Relaxed structures from a DFT study of Ni on Ti's site in Ti (P63/mmc)

They can include metastable forms and reference structures, such as a clean host or a free molecule. Learned potentials proposed many of the starting structures, and made any amorphous part.

A periodic cell (NiTi95), relaxed in PBEsol:
96
Lattice="11.6032 0 0 -5.8016 10.0487 0 0 0 13.7671" pbc="T T T"
Ni 0.002 1.676 1.137
Ti 2.877 1.736 1.143
Ti 5.807 1.676 1.142
Ti 8.74 1.734 1.141
Ti -1.48 4.13 1.142
Ti 1.489 4.128 1.141
Ti 4.358 4.189 1.143
Ti 7.257 4.188 1.142
Ti -2.897 6.7 1.143
Ti 0.004 6.664 1.143
Ti 2.907 6.698 1.143
Ti 5.805 6.697 1.142
Ti -4.414 9.207 1.142
Ti -1.479 9.231 1.143
Ti 1.485 9.23 1.143
Ti 4.424 9.212 1.143
Ti 4.345 0.837 3.426
Ti 7.268 0.838 3.425
Ti 1.407 0.863 3.372
Ti 10.2 0.864 3.378
Ti 0.005 3.3 3.377
Ti 5.805 3.357 3.434
Ti -1.44 5.852 3.427
Ti 1.447 5.853 3.425
Ti 4.361 5.859 3.436
Ti 7.249 5.86 3.435
Ti -2.901 8.386 3.427
Ti 0.003 8.375 3.408
Ti 2.908 8.385 3.425
Ti 2.931 3.367 3.46
Ti 8.682 3.365 3.461
Ti 5.805 8.344 3.46
Ti 0.004 1.677 5.662
Ti 2.89 1.663 5.721
Ti 5.805 1.68 5.719
Ti 8.72 1.664 5.722
Ti -1.429 4.183 5.722
Ti 1.435 4.184 5.722
Ti 4.355 4.188 5.74
Ti 7.254 4.189 5.739
Ti -2.901 6.699 5.718
Ti 0.004 6.709 5.727
Ti 2.906 6.7 5.718
Ti 5.806 6.7 5.74
Ti -4.344 9.232 5.721
Ti -1.44 9.209 5.729
Ti 1.447 9.209 5.726
Ti 4.35 9.231 5.721
Ti 1.451 0.84 8.025
Ti 4.354 0.843 8.025
Ti 7.254 0.84 8.025
Ti 10.161 0.841 8.026
Ti 0.003 3.345 8.025
Ti 2.895 3.344 8.026
Ti 5.806 3.345 8.025
Ti 8.713 3.347 8.026
Ti -1.449 5.863 8.026
Ti 1.456 5.862 8.026
Ti 4.349 5.867 8.025
Ti 7.261 5.866 8.025
Ti -2.901 8.374 8.026
Ti 0.005 8.375 8.025
Ti 2.906 8.374 8.025
Ti 5.806 8.386 8.027
Ti 2.89 1.662 10.333
Ti 5.805 1.68 10.335
Ti 8.72 1.662 10.33
Ti -1.429 4.182 10.329
Ti 1.435 4.183 10.331
Ti 4.355 4.188 10.311
Ti 7.253 4.189 10.312
Ti -2.901 6.698 10.334
Ti 0.003 6.709 10.325
Ti 2.906 6.699 10.335
Ti 5.805 6.7 10.312
Ti -4.343 9.232 10.332
Ti -1.439 9.208 10.324
Ti 1.446 9.208 10.325
Ti 4.349 9.231 10.331
Ti 0.003 1.675 10.389
Ti 4.342 0.836 12.624
Ti 7.267 0.837 12.624
Ti 2.932 3.367 12.591
Ti 5.805 3.359 12.616
Ti 8.678 3.366 12.589
Ti -1.44 5.854 12.626
Ti 1.445 5.855 12.627
Ti 4.36 5.859 12.615
Ti 7.249 5.861 12.617
Ti 5.804 8.345 12.59
Ti -2.901 8.386 12.624
Ti 0.003 8.376 12.643
Ti 2.908 8.387 12.626
Ti 1.407 0.868 12.682
Ti 10.201 0.865 12.675
Ti 0.003 3.299 12.675
